Relaxed surfaces of Ca3Ir4Ge13 (Pm-3n)

Miller indices refer to the conventional cell with roughly a = 9.1 Å. A slab's termination, or an adsorbate's site, needn't be the most stable one. Unless it was free, the lattice is the bulk crystal's, which may come from another functional.

A (210) slab (30 Ca, 130 Ge and 40 Ir atoms), relaxed in r2SCAN with the first 46 atoms held:
200
Lattice="9.0431 0 0 0 20.2209 0 0 0 35.8596" pbc="T T F"
Ge 2.666 17.323 15.598
Ge 6.377 17.323 15.598
Ge 4.522 12.449 15.961
Ge 0 19.134 16.126
Ge 0 13.219 16.217
Ge 0 16.177 16.172
Ge 4.522 19.904 16.383
Ge 2.666 15.03 16.745
Ge 6.377 15.03 16.745
Ge 1.856 1.449 17.047
Ge 7.187 1.449 17.047
Ge 3.239 4.406 17.002
Ge 5.804 4.406 17.002
Ge 4.522 10.156 17.107
Ca 0 4.044 17.183
Ir 2.261 9.099 17.183
Ir 6.782 9.099 17.183
Ir 2.261 19.21 17.183
Ir 6.782 19.21 17.183
Ge 1.282 6.896 17.832
Ge 7.761 6.896 17.832
Ge 0 9.899 17.877
Ge 4.522 2.022 18.194
Ca 4.522 7.077 18.194
Ca 2.261 12.133 18.194
Ca 6.782 12.133 18.194
Ca 4.522 17.188 18.194
Ge 0 14.366 18.511
Ge 1.282 17.369 18.556
Ge 7.761 17.369 18.556
Ca 0 0 19.205
Ir 2.261 5.055 19.205
Ir 6.782 5.055 19.205
Ir 2.261 15.166 19.205
Ir 6.782 15.166 19.205
Ge 1.856 2.595 19.341
Ge 7.187 2.595 19.341
Ge 4.522 14.109 19.28
Ge 3.239 19.859 19.386
Ge 5.804 19.859 19.386
Ge 2.666 9.235 19.643
Ge 6.377 9.235 19.643
Ge 4.522 4.361 20.005
Ge 0 8.088 20.216
Ge 0 11.046 20.171
Ge 0 5.131 20.261
Ge 2.224 13.394 7.354
Ge 6.819 13.394 7.354
Ge 0 12.126 7.862
Ge 0 15.049 8.134
Ge 2.26 11.004 8.598
Ge 6.783 11.004 8.598
Ge 4.522 15.961 8.893
Ge 4.522 5.858 8.998
Ge 3.2 20.091 9.042
Ge 5.843 20.091 9.042
Ir 2.214 15.232 9.145
Ir 6.829 15.232 9.145
Ca 0 20.208 9.139
Ge 2.056 17.746 9.2
Ge 6.987 17.746 9.2
Ir 2.316 5.04 9.326
Ir 6.727 5.04 9.326
Ge 0 5.778 9.519
Ge 1.294 2.851 9.654
Ge 7.749 2.851 9.654
Ca 4.522 2.885 9.907
Ca 4.522 12.995 9.883
Ca 2.36 8.059 10.063
Ca 6.683 8.059 10.063
Ge 1.3 13.143 10.134
Ge 7.743 13.143 10.134
Ge 4.522 18.148 10.21
Ge 0 9.979 10.936
Ir 2.259 1.001 11.086
Ir 6.784 1.001 11.086
Ir 2.239 11.097 11.131
Ir 6.804 11.097 11.131
Ca 0 16.17 11.133
Ge 4.522 10.17 11.428
Ge 3.116 15.394 11.501
Ge 5.927 15.394 11.501
Ge 1.393 18.886 11.485
Ge 7.65 18.886 11.485
Ge 2.455 5.093 11.698
Ge 6.588 5.093 11.698
Ge 4.522 0.322 11.814
Ge 0 7.323 11.944
Ge 0 1.546 11.993
Ge 0 4.149 11.958
Ge 4.522 7.779 12.321
Ge 3.066 2.779 12.739
Ge 5.977 2.779 12.739
Ge 3.153 12.812 12.754
Ge 5.89 12.812 12.754
Ge 4.522 18.141 12.795
Ge 1.73 9.51 12.982
Ge 7.313 9.51 12.982
Ir 2.257 7.104 13.122
Ir 6.786 7.104 13.122
Ca 0 12.152 13.173
Ir 2.255 17.163 13.151
Ir 6.788 17.163 13.151
Ge 1.28 14.987 13.817
Ge 7.763 14.987 13.817
Ge 0 17.929 13.866
Ca 2.291 0.002 14.133
Ca 6.752 0.002 14.133
Ca 4.522 5.105 14.16
Ge 4.522 9.946 14.166
Ca 4.522 15.179 14.184
Ge 0 2.23 14.497
Ge 1.286 5.223 14.457
Ge 7.757 5.223 14.457
Ir 2.268 13.148 15.144
Ir 6.775 13.148 15.144
Ir 2.265 3.045 15.153
Ir 6.778 3.045 15.153
Ca 0 8.095 15.172
Ge 2.076 10.671 15.223
Ge 6.967 10.671 15.223
Ge 4.522 2.014 15.256
Ge 3.246 7.748 15.323
Ge 5.797 7.748 15.323
Ge 4.522 11.499 20.147
Ge 2.706 6.928 20.796
Ge 6.337 6.928 20.796
Ge 3.064 16.882 20.851
Ge 5.979 16.882 20.851
Ir 2.253 1.029 21.234
Ir 6.79 1.029 21.234
Ge 4.522 2.048 21.176
Ir 2.25 11.114 21.225
Ir 6.793 11.114 21.225
Ge 2.166 13.616 21.156
Ge 6.877 13.616 21.156
Ca 0 16.129 21.168
Ge 1.389 18.912 21.617
Ge 7.654 18.912 21.617
Ge 0 1.68 22.02
Ca 4.522 19.195 22.2
Ca 2.275 4.026 22.273
Ca 6.768 4.026 22.273
Ca 4.522 9.112 22.268
Ge 4.522 14.008 22.359
Ge 0 6.341 22.505
Ge 1.266 9.261 22.549
Ge 7.777 9.261 22.549
Ir 2.253 7.093 23.242
Ir 6.79 7.093 23.242
Ca 0 12.107 23.22
Ir 2.263 17.18 23.217
Ir 6.78 17.18 23.217
Ge 4.522 6.026 23.381
Ge 3.243 11.828 23.412
Ge 5.8 11.828 23.412
Ge 1.699 14.781 23.42
Ge 7.345 14.781 23.42
Ge 3.02 1.254 23.674
Ge 6.023 1.254 23.674
Ge 4.522 16.248 23.775
Ge 0 16.801 24.249
Ge 0 2.37 24.544
Ge 4.522 3.797 24.644
Ge 2.538 19.115 24.662
Ge 6.505 19.115 24.662
Ge 1.375 5.391 24.934
Ge 7.669 5.391 24.934
Ge 3.216 8.45 25.101
Ge 5.827 8.45 25.101
Ca 0 8.086 25.237
Ir 2.219 13.166 25.229
Ir 6.824 13.166 25.229
Ge 0 19.889 25.249
Ir 2.254 3.073 25.336
Ir 6.789 3.073 25.336
Ge 4.522 14.151 25.313
Ge 0 14.194 25.63
Ge 4.522 6.185 26.07
Ca 4.522 11.273 26.214
Ca 2.335 16.303 26.21
Ca 6.708 16.303 26.21
Ca 4.522 1.198 26.454
Ge 1.352 11.265 26.468
Ge 7.691 11.265 26.468
Ge 1.322 1.327 26.956
Ge 7.721 1.327 26.956
Ir 2.263 19.266 27.014
Ir 6.78 19.266 27.014
Ir 2.294 9.117 27.247
Ir 6.749 9.117 27.247
Ca 0 4.2 27.294
Ge 3.197 4.251 27.339
Ge 5.846 4.251 27.339
Ge 2.126 6.615 27.254
Ge 6.917 6.615 27.254
Ge 4.522 18.577 27.482
Ge 0 18.599 27.652
Ge 0 9.432 28.018
Ge 4.522 8.926 28.051

A (320) slab (30 Ca, 130 Ge and 40 Ir atoms), relaxed in r2SCAN with the first 81 atoms held:
200
Lattice="9.0431 0 0 0 32.6052 0 0 0 29.1046" pbc="T T F"
Ge 4.522 11.286 11.983
Ge 4.522 31.763 12.404
Ge 2.666 18.623 12.526
Ge 6.377 18.623 12.526
Ca 4.522 6.27 12.61
Ir 2.261 14.422 12.61
Ir 6.782 14.422 12.61
Ir 2.261 30.724 12.61
Ir 6.782 30.724 12.61
Ge 0 20.486 12.826
Ge 1.282 6.495 12.947
Ge 7.761 6.495 12.947
Ge 4.522 21.281 12.985
Ge 3.239 26.045 13.013
Ge 5.804 26.045 13.013
Ge 1.856 11.998 13.05
Ge 7.187 11.998 13.05
Ca 2.261 1.254 13.237
Ca 6.782 1.254 13.237
Ca 0 9.405 13.237
Ge 0 17.557 13.237
Ca 0 25.708 13.237
Ge 0 31.604 13.2
Ge 0 3.509 13.275
Ge 1.856 23.116 13.425
Ge 7.187 23.116 13.425
Ge 3.239 9.068 13.462
Ge 5.804 9.068 13.462
Ge 4.522 13.832 13.49
Ge 1.282 28.618 13.528
Ge 7.761 28.618 13.528
Ge 0 14.627 13.649
Ir 2.261 4.389 13.864
Ir 6.782 4.389 13.864
Ge 2.666 16.49 13.949
Ge 6.377 16.49 13.949
Ir 2.261 20.692 13.864
Ir 6.782 20.692 13.864
Ca 4.522 28.843 13.864
Ge 4.522 3.35 14.07
Ge 4.522 23.827 14.491
Ge 4.522 11.698 14.913
Ge 2.666 31.164 15.034
Ge 6.377 31.164 15.034
Ir 2.261 10.659 15.118
Ir 6.782 10.659 15.118
Ca 4.522 18.811 15.118
Ir 2.261 26.962 15.118
Ir 6.782 26.962 15.118
Ge 0 0.421 15.334
Ge 4.522 1.217 15.493
Ge 3.239 5.98 15.521
Ge 5.804 5.98 15.521
Ge 1.282 19.035 15.455
Ge 7.761 19.035 15.455
Ge 1.856 24.538 15.558
Ge 7.187 24.538 15.558
Ca 0 5.643 15.745
Ge 0 11.539 15.708
Ca 2.261 13.795 15.745
Ca 6.782 13.795 15.745
Ca 0 21.946 15.745
Ge 0 30.097 15.745
Ge 0 16.05 15.783
Ge 1.856 3.051 15.933
Ge 7.187 3.051 15.933
Ge 1.282 8.554 16.036
Ge 7.761 8.554 16.036
Ge 3.239 21.609 15.97
Ge 5.804 21.609 15.97
Ge 4.522 26.372 15.998
Ge 0 27.168 16.157
Ir 2.261 0.627 16.372
Ir 6.782 0.627 16.372
Ca 4.522 8.778 16.372
Ir 2.261 16.93 16.372
Ir 6.782 16.93 16.372
Ge 2.666 29.03 16.457
Ge 6.377 29.03 16.457
Ge 4.522 15.891 16.578
Ge 4.522 3.762 17
Ge 2.248 26.217 7.388
Ge 6.795 26.217 7.388
Ge 0 27.949 7.946
Ge 3.195 0.616 8.129
Ge 5.848 0.616 8.129
Ge 0 25.102 8.077
Ca 0 0.641 8.297
Ge 4.522 28.962 8.334
Ge 2.083 30.826 8.589
Ge 6.96 30.826 8.589
Ge 1.344 3.797 8.691
Ge 7.699 3.797 8.691
Ca 4.522 3.829 8.949
Ge 2.237 23.997 8.89
Ge 6.806 23.997 8.89
Ir 2.235 28.313 8.868
Ir 6.808 28.313 8.868
Ge 4.522 31.347 9.536
Ge 4.522 18.868 9.749
Ca 4.522 26.204 9.96
Ir 2.261 1.913 10.107
Ir 6.782 1.913 10.107
Ge 2.434 5.965 10.117
Ge 6.609 5.965 10.117
Ge 1.321 26.4 10.211
Ge 7.723 26.4 10.211
Ir 2.305 18.184 10.262
Ir 6.738 18.184 10.262
Ge 0 7.757 10.459
Ge 0 18.919 10.499
Ge 0 5.075 10.638
Ge 3.146 13.015 10.663
Ge 5.897 13.015 10.663
Ca 2.264 21.264 10.679
Ca 6.779 21.264 10.679
Ca 0 29.475 10.727
Ge 1.41 32.207 10.738
Ge 7.633 32.207 10.738
Ge 4.522 1.151 10.752
Ge 4.522 9.041 10.792
Ca 0 13.174 10.809
Ge 1.63 10.617 10.861
Ge 7.413 10.617 10.861
Ge 0 2.424 10.968
Ge 1.268 16.11 11.003
Ge 7.775 16.11 11.003
Ge 3.177 28.948 11.086
Ge 5.866 28.948 11.086
Ir 2.235 8.226 11.333
Ir 6.808 8.226 11.333
Ca 4.522 16.129 11.261
Ge 0 23.276 11.313
Ir 2.252 24.427 11.384
Ir 6.791 24.427 11.384
Ge 3.106 3.792 11.57
Ge 5.937 3.792 11.57
Ge 4.522 23.428 11.595
Ir 2.266 6.907 17.628
Ir 6.777 6.907 17.628
Ge 2.408 11.018 17.638
Ge 6.635 11.018 17.638
Ir 2.24 23.176 17.577
Ir 6.804 23.176 17.577
Ge 4.522 24.185 17.585
Ca 4.522 31.469 17.714
Ge 0 13.118 17.836
Ge 0 24.208 17.917
Ge 3.223 18.526 18.034
Ge 5.82 18.526 18.034
Ge 1.277 31.503 17.987
Ge 7.766 31.503 17.987
Ge 1.549 4.578 18.092
Ge 7.494 4.578 18.092
Ge 4.522 13.814 18.12
Ca 0 18.205 18.211
Ca 2.248 26.345 18.21
Ca 6.795 26.345 18.21
Ca 0 1.777 18.262
Ge 1.437 15.524 18.29
Ge 7.606 15.524 18.29
Ge 4.522 6.021 18.374
Ge 3.243 1.706 18.468
Ge 5.8 1.706 18.468
Ge 0 10.059 18.45
Ge 0 28.682 18.483
Ge 0 7.451 18.662
Ir 2.305 29.424 18.727
Ir 6.738 29.424 18.727
Ca 4.522 21.445 18.829
Ir 2.235 13.2 18.903
Ir 6.808 13.2 18.903
Ge 1.314 21.324 18.889
Ge 7.729 21.324 18.889
Ge 3.052 8.853 18.983
Ge 5.991 8.853 18.983
Ge 4.522 28.723 19.224
Ge 4.522 16.334 19.316
Ir 2.208 3.294 19.974
Ir 6.835 3.294 19.974
Ge 4.522 4.063 20.077
Ir 2.283 19.385 20.116
Ir 6.76 19.385 20.116
Ca 4.522 11.439 20.19
Ge 1.276 11.448 20.479
Ge 7.767 11.448 20.479
Ge 2.131 16.928 20.484
Ge 6.912 16.928 20.484
Ge 0 3.712 20.732
Ca 2.24 6.306 20.692
Ca 6.803 6.306 20.692
Ca 0 14.482 20.731
Ge 3.205 14.542 20.79
Ge 5.838 14.542 20.79
Ge 4.522 19.333 20.932
Ge 0 19.755 20.864
Ge 0 8.624 20.985
Ir 2.326 9.367 21.192
Ir 6.717 9.367 21.192
Ge 4.522 8.716 21.775

A (310) slab (24 Ca, 104 Ge and 32 Ir atoms), relaxed in r2SCAN with the first 56 atoms held:
160
Lattice="9.0431 0 0 0 28.5967 0 0 0 26.4587" pbc="T T F"
Ge 3.239 6.05 11.213
Ge 5.804 6.05 11.213
Ge 0 16.422 11.17
Ge 1.856 8.984 11.586
Ge 7.187 8.984 11.586
Ir 2.261 11.439 11.799
Ir 6.782 11.439 11.799
Ca 2.261 18.588 11.799
Ca 6.782 18.588 11.799
Ir 2.261 25.737 11.799
Ir 6.782 25.737 11.799
Ge 1.856 28.191 12.013
Ge 7.187 28.191 12.013
Ge 3.239 2.529 12.386
Ge 5.804 2.529 12.386
Ge 0 20.754 12.429
Ca 0 2.145 12.514
Ge 4.522 10.638 12.493
Ca 4.522 23.592 12.514
Ge 2.666 15.515 12.824
Ge 6.377 15.515 12.824
Ge 0 11.364 12.856
Ge 1.282 23.72 12.899
Ge 7.761 23.72 12.899
Ge 4.522 0 13.229
Ir 2.261 7.149 13.229
Ir 6.782 7.149 13.229
Ge 0 14.298 13.229
Ge 4.522 20.391 13.155
Ir 2.261 21.447 13.229
Ir 6.782 21.447 13.229
Ge 4.522 8.206 13.304
Ge 1.282 4.876 13.56
Ge 7.761 4.876 13.56
Ge 2.666 13.082 13.635
Ge 6.377 13.082 13.635
Ge 0 17.233 13.603
Ca 4.522 5.004 13.944
Ca 0 26.452 13.944
Ge 0 7.843 14.03
Ge 4.522 17.958 13.966
Ge 3.239 26.068 14.072
Ge 5.804 26.068 14.072
Ge 1.856 0.405 14.446
Ge 7.187 0.405 14.446
Ir 2.261 2.86 14.659
Ir 6.782 2.86 14.659
Ca 2.261 10.009 14.659
Ca 6.782 10.009 14.659
Ir 2.261 17.158 14.659
Ir 6.782 17.158 14.659
Ge 1.856 19.612 14.873
Ge 7.187 19.612 14.873
Ge 3.239 22.547 15.246
Ge 5.804 22.547 15.246
Ge 0 12.175 15.289
Ge 0 3.108 7.103
Ge 4.522 24.912 7.45
Ir 2.301 24.118 7.763
Ir 6.742 24.118 7.763
Ge 1.513 1.252 7.924
Ge 7.53 1.252 7.924
Ge 1.321 21.845 7.875
Ge 7.722 21.845 7.875
Ge 0 5.61 8.037
Ca 4.522 21.867 8.086
Ge 4.522 6.085 8.204
Ge 0 24.86 8.185
Ca 0 14.952 8.343
Ge 3.22 14.067 8.594
Ge 5.823 14.067 8.594
Ca 2.354 27.047 8.858
Ca 6.689 27.047 8.858
Ir 2.281 5.789 8.992
Ir 6.762 5.789 8.992
Ge 1.351 17.675 9.013
Ge 7.692 17.675 9.013
Ge 2.318 8.326 9.125
Ge 6.725 8.326 9.125
Ge 4.522 18.942 9.073
Ir 2.302 19.935 9.074
Ir 6.741 19.935 9.074
Ge 1.318 3.546 9.548
Ge 7.725 3.546 9.548
Ge 3.202 11.446 9.453
Ge 5.842 11.446 9.453
Ca 4.522 3.442 9.65
Ca 0 10.543 9.662
Ge 0 0.259 9.946
Ge 0 20.228 9.892
Ge 4.522 16.612 10.043
Ge 2.528 23.953 10.107
Ge 6.515 23.953 10.107
Ge 0 22.924 10.241
Ge 4.522 0.41 10.271
Ir 2.25 15.686 10.334
Ir 6.793 15.686 10.334
Ir 2.271 1.414 10.419
Ir 6.772 1.414 10.419
Ge 4.522 8.49 10.481
Ge 1.304 13.386 10.637
Ge 7.739 13.386 10.637
Ge 0 26.094 10.651
Ge 3.026 21.513 10.803
Ge 6.017 21.513 10.803
Ca 0 6.492 11.065
Ge 4.522 26.596 11.133
Ca 4.522 13.658 11.357
Ge 4.522 2.055 15.306
Ca 0 22.066 15.338
Ca 4.522 14.993 15.491
Ge 0 2.191 15.575
Ge 3.022 7.056 15.656
Ge 6.021 7.056 15.656
Ge 1.261 15.137 15.684
Ge 7.782 15.137 15.684
Ge 0 5.745 15.868
Ge 4.522 19.989 16.048
Ir 2.217 12.892 16.069
Ir 6.826 12.892 16.069
Ir 2.245 27.168 16.095
Ir 6.798 27.168 16.095
Ge 4.522 28.255 16.293
Ge 2.337 4.646 16.407
Ge 6.706 4.646 16.407
Ge 0 8.289 16.527
Ge 0 28.181 16.488
Ge 4.522 12.012 16.657
Ca 0 18.025 16.715
Ge 1.29 24.988 16.725
Ge 7.753 24.988 16.725
Ca 4.522 25.139 16.78
Ge 3.221 17.78 16.916
Ge 5.822 17.78 16.916
Ge 2.163 20.322 17.334
Ge 6.88 20.322 17.334
Ir 2.284 8.632 17.37
Ir 6.759 8.632 17.37
Ge 4.522 9.58 17.537
Ir 2.281 22.813 17.461
Ir 6.762 22.813 17.461
Ca 2.274 1.664 17.641
Ca 6.769 1.664 17.641
Ge 1.35 10.896 17.653
Ge 7.693 10.896 17.653
Ca 0 13.682 18.133
Ge 4.522 22.529 18.234
Ca 4.522 6.664 18.331
Ge 0 23.063 18.31
Ge 2.835 13.065 18.523
Ge 6.208 13.065 18.523
Ge 3.272 27.519 18.467
Ge 5.771 27.519 18.467
Ge 1.325 6.736 18.6
Ge 7.719 6.736 18.6
Ir 2.281 4.463 18.786
Ir 6.763 4.463 18.786
Ge 4.522 3.737 19.136
Ge 0 4.032 19.253
Ge 4.522 11.412 19.362

A (311) slab (24 Ca, 104 Ge and 32 Ir atoms), relaxed in r2SCAN with the first 61 atoms held:
160
Lattice="12.7888 0 0 6.3944 21.2078 0 0 0 25.8552" pbc="T T F"
Ge 14.674 6.554 10.837
Ca 1.599 3.374 10.918
Ge 7.301 7.683 10.939
Ir 3.197 8.676 10.918
Ir 9.592 8.676 10.918
Ge 13.695 9.669 10.898
Ca 7.993 13.978 10.918
Ir 6.394 19.28 10.918
Ca 9.592 19.28 10.918
Ir 12.789 19.28 10.918
Ge 8.279 10.798 11
Ge 9.186 2.813 11.183
Ge 14.674 20.884 11.244
Ge 13.767 12.899 11.427
Ge 7.301 17.035 11.529
Ge 6.394 1.928 11.6
Ge 11.882 8.029 11.671
Ge 5.416 12.165 11.773
Ge 3.603 1.043 12.017
Ge 4.509 4.18 11.956
Ge 10.904 14.266 12.2
Ca 11.19 0.482 12.282
Ir 6.394 5.784 12.282
Ca 9.592 5.784 12.282
Ir 12.789 5.784 12.282
Ca 11.19 11.086 12.282
Ge 5.488 15.395 12.302
Ir 9.592 16.388 12.282
Ir 15.986 16.388 12.282
Ge 11.882 17.381 12.261
Ge 17.298 18.51 12.363
Ge 3.603 10.525 12.546
Ge 4.509 7.388 12.607
Ge 11.811 20.611 12.79
Ge 11.882 3.539 12.892
Ge 6.394 9.64 12.963
Ge 13.695 15.74 13.034
Ge 7.373 19.877 13.136
Ge 8.279 11.892 13.319
Ge 9.186 8.755 13.38
Ge 8.279 0.77 13.563
Ir 3.197 2.892 13.645
Ir 9.592 2.892 13.645
Ge 7.301 3.885 13.624
Ca 14.387 8.194 13.645
Ir 6.394 13.496 13.645
Ir 12.789 13.496 13.645
Ca 15.986 13.496 13.645
Ca 14.387 18.798 13.645
Ge 0.907 1.899 13.665
Ge 1.885 5.014 13.726
Ge 9.186 18.237 13.909
Ge 8.279 15.1 13.97
Ge 7.373 7.115 14.153
Ge 13.695 11.251 14.255
Ge 6.394 17.352 14.326
Ge 5.488 2.245 14.398
Ge 11.811 6.381 14.499
Ge 16.392 16.467 14.744
Ge 17.298 19.604 14.682
Ge 4.509 8.482 14.927
Ge 8.784 20.857 7.625
Ge 1.727 2.056 7.834
Ge 13.078 9.809 7.773
Ge 7.498 6.116 7.874
Ge 13.827 13.132 8.124
Ge 7.158 15.307 8.115
Ge 6.326 19.756 8.148
Ca 9.789 3.782 8.212
Ca 7.915 9.136 8.265
Ca 14.329 19.767 8.311
Ir 12.968 3.755 8.434
Ir 6.631 3.919 8.394
Ge 14.376 5.782 8.421
Ge 8.505 12.151 8.383
Ir 9.314 14.391 8.429
Ir 15.761 14.421 8.358
Ge 14.424 16.507 8.45
Ge 15.112 8.24 8.554
Ge 5.241 13.584 8.591
Ge 7.416 1.645 8.673
Ge 7.614 17.772 8.982
Ge 12.454 7.747 9.072
Ge 11.842 1.738 9.156
Ge 12.099 17.586 9.211
Ge 10.485 10.483 9.338
Ge 9.526 6.689 9.406
Ca 4.754 6.247 9.545
Ca 15.999 11.441 9.514
Ca 17.525 16.788 9.487
Ge 5.5 0.056 9.589
Ir 3.225 0.996 9.61
Ir 9.605 0.974 9.63
Ge 4.712 2.98 9.573
Ir 6.381 11.62 9.596
Ir 12.758 11.566 9.586
Ge 11.152 13.481 9.743
Ge 9.771 16.404 9.719
Ge 16.983 19.895 9.793
Ge 11.878 5.299 9.965
Ge 0.882 0.232 10.066
Ge 5.457 9.403 10.151
Ge 7.565 4.739 10.387
Ge 12.865 15.387 10.4
Ge 14.958 17.99 10.631
Ge 15.497 14.571 10.705
Ge 10.632 12.885 14.836
Ca 9.587 21.166 14.795
Ir 12.772 0 14.936
Ge 5.572 11.504 14.906
Ir 6.407 0.037 15.03
Ca 4.768 5.278 14.981
Ir 3.223 10.627 15.043
Ir 9.57 10.594 14.986
Ca 11.147 15.904 14.985
Ge 10.055 4.735 15.212
Ge 10.691 1.348 15.273
Ge 11.901 9.701 15.264
Ge 12.658 3.875 15.502
Ge 5.194 14.513 15.558
Ge 7.34 9.858 15.811
Ge 11.945 19.101 15.835
Ge 13.674 13.963 15.934
Ge 14.998 20.612 16.081
Ge 3.026 2.731 16.192
Ge 14.394 5.736 16.205
Ir 6.395 7.625 16.329
Ge 7.963 16.468 16.319
Ir 15.973 18.318 16.303
Ca 8.042 2.453 16.417
Ir 12.818 7.672 16.387
Ca 9.566 7.805 16.402
Ca 8.005 13.105 16.392
Ir 9.61 18.445 16.394
Ge 16.049 12.626 16.509
Ge 15.111 8.754 16.584
Ge 7.279 19.428 16.557
Ge 13.701 17.566 16.735
Ge 13.078 11.574 16.932
Ge 1.124 1.035 16.961
Ge 5.133 1.096 16.958
Ge 7.467 5.627 17.276
Ge 10.377 11.1 17.349
Ge 18.109 17.695 17.34
Ge 11.301 2.879 17.384
Ge 11.189 13.49 17.402
Ir 3.438 4.785 17.469
Ge 4.26 7.042 17.493
Ir 6.104 15.418 17.544
Ir 12.571 15.515 17.469
Ir 9.73 4.873 17.554
Ca 4.865 10.147 17.648
Ca 17.608 20.843 17.625
Ge 5.487 3.61 17.665
Ca 15.756 15.539 17.702
Ge 11.701 6.101 17.832
Ge 9.489 20.56 17.821
Ge 10.922 17.145 17.871
Ge 12.41 9.48 18.115
Ge 5.239 13.239 18.101

A (210) slab (18 Ca, 78 Ge and 24 Ir atoms), relaxed in r2SCAN with the first 44 atoms held:
120
Lattice="9.0431 0 0 0 20.2209 0 0 0 26.9867" pbc="T T F"
Ge 4.522 0.317 11.388
Ge 0 1.087 11.645
Ge 0 4.044 11.6
Ge 0 7.002 11.554
Ge 4.522 7.772 11.811
Ge 2.666 2.897 12.173
Ge 6.377 2.897 12.173
Ge 3.239 12.495 12.429
Ge 5.804 12.495 12.429
Ge 1.856 9.537 12.475
Ge 7.187 9.537 12.475
Ge 4.522 18.244 12.535
Ir 2.261 7.077 12.611
Ir 6.782 7.077 12.611
Ca 0 12.133 12.611
Ir 2.261 17.188 12.611
Ir 6.782 17.188 12.611
Ge 1.282 14.985 13.259
Ge 7.761 14.985 13.259
Ge 0 17.988 13.305
Ca 2.261 0 13.622
Ca 6.782 0 13.622
Ca 4.522 5.055 13.622
Ge 4.522 10.11 13.622
Ca 4.522 15.166 13.622
Ge 0 2.233 13.938
Ge 1.282 5.236 13.984
Ge 7.761 5.236 13.984
Ir 2.261 3.033 14.633
Ir 6.782 3.033 14.633
Ca 0 8.088 14.633
Ir 2.261 13.144 14.633
Ir 6.782 13.144 14.633
Ge 4.522 1.977 14.708
Ge 3.239 7.726 14.814
Ge 5.804 7.726 14.814
Ge 1.856 10.684 14.768
Ge 7.187 10.684 14.768
Ge 2.666 17.323 15.07
Ge 6.377 17.323 15.07
Ge 4.522 12.449 15.432
Ge 0 16.177 15.644
Ge 0 19.134 15.598
Ge 0 13.219 15.689
Ge 0 12.45 7.136
Ge 0 14.942 7.708
Ge 0 8.816 7.822
Ge 4.522 15.381 7.789
Ge 1.576 10.785 8.179
Ge 7.467 10.785 8.179
Ge 4.522 5.782 8.322
Ir 2.298 15.267 8.623
Ir 6.745 15.267 8.623
Ge 2.173 17.74 8.593
Ge 6.87 17.74 8.593
Ge 3.216 20.126 8.573
Ge 5.827 20.126 8.573
Ca 0 20.18 8.621
Ir 2.318 5.03 8.785
Ir 6.725 5.03 8.785
Ge 0 5.817 9.006
Ge 1.268 2.896 9.235
Ge 7.775 2.896 9.235
Ca 4.522 2.888 9.484
Ca 2.34 7.99 9.579
Ca 6.703 7.99 9.579
Ca 4.522 13.001 9.594
Ge 1.297 13.263 9.687
Ge 7.746 13.263 9.687
Ge 4.522 18.169 9.833
Ge 0 9.899 10.352
Ir 2.239 1 10.601
Ir 6.804 1 10.601
Ir 2.263 11.115 10.571
Ir 6.78 11.115 10.571
Ca 0 16.188 10.592
Ge 4.522 10.092 10.761
Ge 3.222 15.764 10.813
Ge 5.821 15.764 10.813
Ge 1.425 18.846 10.909
Ge 7.618 18.846 10.909
Ge 2.734 5.186 11.091
Ge 6.309 5.186 11.091
Ge 4.522 19.963 15.978
Ge 2.94 14.985 16.181
Ge 6.103 14.985 16.181
Ge 1.422 1.412 16.353
Ge 7.621 1.412 16.353
Ge 3.222 4.44 16.388
Ge 5.821 4.44 16.388
Ir 2.241 9.08 16.654
Ir 6.802 9.08 16.654
Ge 4.522 10.173 16.747
Ir 2.236 19.255 16.65
Ir 6.807 19.255 16.65
Ca 0 4.112 16.765
Ge 0 10.143 16.911
Ge 4.522 2.135 17.468
Ge 1.372 6.996 17.627
Ge 7.671 6.996 17.627
Ca 4.522 7.14 17.589
Ca 2.226 12.214 17.704
Ca 6.817 12.214 17.704
Ca 4.522 17.374 17.763
Ge 0 14.566 17.989
Ge 1.274 17.354 17.997
Ge 7.769 17.354 17.997
Ir 2.44 5.014 18.548
Ir 6.603 5.014 18.548
Ir 2.312 15.21 18.451
Ir 6.731 15.21 18.451
Ca 0 0.094 18.637
Ge 3.207 0.142 18.698
Ge 5.836 0.142 18.698
Ge 2.181 2.552 18.708
Ge 6.862 2.552 18.708
Ge 4.522 14.476 18.862
Ge 3.28 9.672 18.995
Ge 5.764 9.672 18.995
Ge 4.522 4.851 19.634

A (100) slab with CH3 added as an adsorbate (1 C, 6 Ca, 26 Ge, 3 H and 8 Ir atoms), relaxed in r2SCAN with the first 23 atoms held:
44
Lattice="9.0431 0 0 0 9.0431 0 0 0 24.0631" pbc="T T F"
Ge 1.344 1.48 6.345
Ge 7.699 1.48 6.345
Ca 4.522 2.291 6.446
Ge 3.111 8.917 7.649
Ge 5.932 8.917 7.649
Ge 3.187 4.611 8.173
Ge 5.856 4.611 8.173
Ca 0 4.514 8.359
Ge 0 7.715 8.448
Ir 2.306 2.32 8.509
Ir 6.737 2.32 8.509
Ge 0 1.231 8.622
Ir 2.251 6.836 8.637
Ir 6.792 6.836 8.637
Ge 4.522 1.856 9.499
Ge 4.522 7.187 9.499
Ca 2.261 0 10.782
Ca 6.782 0 10.782
Ge 1.856 3.239 10.782
Ge 7.187 3.239 10.782
Ge 4.522 4.522 10.782
Ge 1.856 5.804 10.782
Ge 7.187 5.804 10.782
Ge 4.522 2.14 12.078
Ge 4.522 7.14 12.121
Ir 2.244 2.204 12.916
Ir 6.8 2.204 12.916
Ir 2.256 6.731 13.052
Ir 6.787 6.731 13.051
Ge 0 7.684 13.074
Ge 0.001 1.29 13.242
Ca 0 4.473 13.167
Ge 3.173 4.417 13.421
Ge 5.871 4.417 13.422
Ge 3.198 0.14 13.945
Ge 5.846 0.14 13.944
Ca 4.522 6.49 15.239
Ge 0.001 0.019 15.491
Ge 1.922 7.586 15.476
Ge 7.123 7.586 15.474
H 0.901 2.021 16.769
H 8.158 2.025 16.772
C 0.006 1.412 16.885
H 0.007 0.935 17.864
